Relaxed structures from a DFT study of a single Cu adatom on monolayer 1T-PtSe2

They can include metastable forms and reference structures, such as a clean host or a free molecule. Learned potentials proposed many of the starting structures, and made any amorphous part.

A clean slab (16 Pt and 32 Se atoms), relaxed in r2SCAN+rVV10:
48
Lattice="14.7368 0 0 7.3684 12.7624 0 0 0 18.2" pbc="T T F"
Se 3.684 2.127 2
Se 7.368 2.127 2
Se 11.053 2.127 2
Se 14.737 2.127 2
Se 5.526 5.318 2
Se 9.211 5.318 2
Se 12.895 5.318 2
Se 16.579 5.318 2
Se 7.368 8.508 2
Se 11.053 8.508 2
Se 14.737 8.508 2
Se 18.421 8.508 2
Se 9.211 11.699 2
Se 12.895 11.699 2
Se 16.579 11.699 2
Se 20.263 11.699 2
Pt 0 0 3.326
Pt 3.684 0 3.326
Pt 7.368 0 3.326
Pt 11.053 0 3.326
Pt 1.842 3.191 3.326
Pt 5.526 3.191 3.326
Pt 9.21 3.191 3.326
Pt 12.895 3.191 3.326
Pt 3.684 6.381 3.326
Pt 7.368 6.381 3.326
Pt 11.053 6.381 3.326
Pt 14.737 6.381 3.326
Pt 5.526 9.572 3.326
Pt 9.21 9.572 3.326
Pt 12.895 9.572 3.326
Pt 16.579 9.572 3.326
Se 1.842 1.063 4.651
Se 5.526 1.063 4.651
Se 9.211 1.063 4.651
Se 12.895 1.063 4.651
Se 3.684 4.254 4.651
Se 7.368 4.254 4.651
Se 11.053 4.254 4.651
Se 14.737 4.254 4.651
Se 5.526 7.445 4.651
Se 9.21 7.445 4.651
Se 12.895 7.445 4.651
Se 16.579 7.445 4.651
Se 7.368 10.635 4.651
Se 11.053 10.635 4.651
Se 14.737 10.635 4.651
Se 18.421 10.635 4.651

A clean slab (16 Pt and 32 Se atoms), relaxed in rev-vdW-DF2:
48
Lattice="14.8747 0 0 7.4374 12.8819 0 0 0 18.3703" pbc="T T F"
Se 3.719 2.147 2.03
Se 7.437 2.147 2.03
Se 11.156 2.147 2.03
Se 14.875 2.147 2.03
Se 5.578 5.367 2.03
Se 9.297 5.367 2.03
Se 13.015 5.367 2.03
Se 16.734 5.367 2.03
Se 7.437 8.588 2.03
Se 11.156 8.588 2.03
Se 14.875 8.588 2.03
Se 18.593 8.588 2.03
Se 9.297 11.808 2.03
Se 13.015 11.808 2.03
Se 16.734 11.808 2.03
Se 20.453 11.808 2.03
Pt 0 0 3.357
Pt 3.719 0 3.357
Pt 7.437 0 3.357
Pt 11.156 0 3.357
Pt 1.859 3.22 3.357
Pt 5.578 3.22 3.357
Pt 9.297 3.22 3.357
Pt 13.015 3.22 3.357
Pt 3.719 6.441 3.357
Pt 7.437 6.441 3.357
Pt 11.156 6.441 3.357
Pt 14.875 6.441 3.357
Pt 5.578 9.661 3.357
Pt 9.297 9.661 3.357
Pt 13.015 9.661 3.357
Pt 16.734 9.661 3.357
Se 1.859 1.073 4.684
Se 5.578 1.073 4.684
Se 9.297 1.073 4.684
Se 13.015 1.073 4.684
Se 3.719 4.294 4.684
Se 7.437 4.294 4.684
Se 11.156 4.294 4.684
Se 14.875 4.294 4.684
Se 5.578 7.514 4.684
Se 9.297 7.514 4.684
Se 13.015 7.514 4.684
Se 16.734 7.514 4.684
Se 7.437 10.735 4.684
Se 11.156 10.735 4.684
Se 14.875 10.735 4.684
Se 18.593 10.735 4.684

A clean slab (16 Pt and 32 Se atoms), relaxed in PBEsol:
48
Lattice="14.8016 0 0 7.4008 12.8186 0 0 0 18.2801" pbc="T T F"
Se 3.7 2.136 2.045
Se 7.401 2.136 2.045
Se 11.101 2.136 2.045
Se 14.802 2.136 2.045
Se 5.551 5.341 2.045
Se 9.251 5.341 2.045
Se 12.951 5.341 2.045
Se 16.652 5.341 2.045
Se 7.401 8.546 2.045
Se 11.101 8.546 2.045
Se 14.802 8.546 2.045
Se 18.502 8.546 2.045
Se 9.251 11.75 2.045
Se 12.951 11.75 2.045
Se 16.652 11.75 2.045
Se 20.352 11.75 2.045
Pt 0 0 3.34
Pt 3.7 0 3.34
Pt 7.401 0 3.34
Pt 11.101 0 3.34
Pt 1.85 3.205 3.34
Pt 5.551 3.205 3.34
Pt 9.251 3.205 3.34
Pt 12.951 3.205 3.34
Pt 3.7 6.409 3.34
Pt 7.401 6.409 3.34
Pt 11.101 6.409 3.34
Pt 14.802 6.409 3.34
Pt 5.551 9.614 3.34
Pt 9.251 9.614 3.34
Pt 12.951 9.614 3.34
Pt 16.652 9.614 3.34
Se 1.85 1.068 4.636
Se 5.551 1.068 4.636
Se 9.251 1.068 4.636
Se 12.951 1.068 4.636
Se 3.7 4.273 4.636
Se 7.401 4.273 4.636
Se 11.101 4.273 4.636
Se 14.802 4.273 4.636
Se 5.551 7.478 4.636
Se 9.251 7.478 4.636
Se 12.951 7.478 4.636
Se 16.652 7.478 4.636
Se 7.401 10.682 4.636
Se 11.101 10.682 4.636
Se 14.802 10.682 4.636
Se 18.502 10.682 4.636
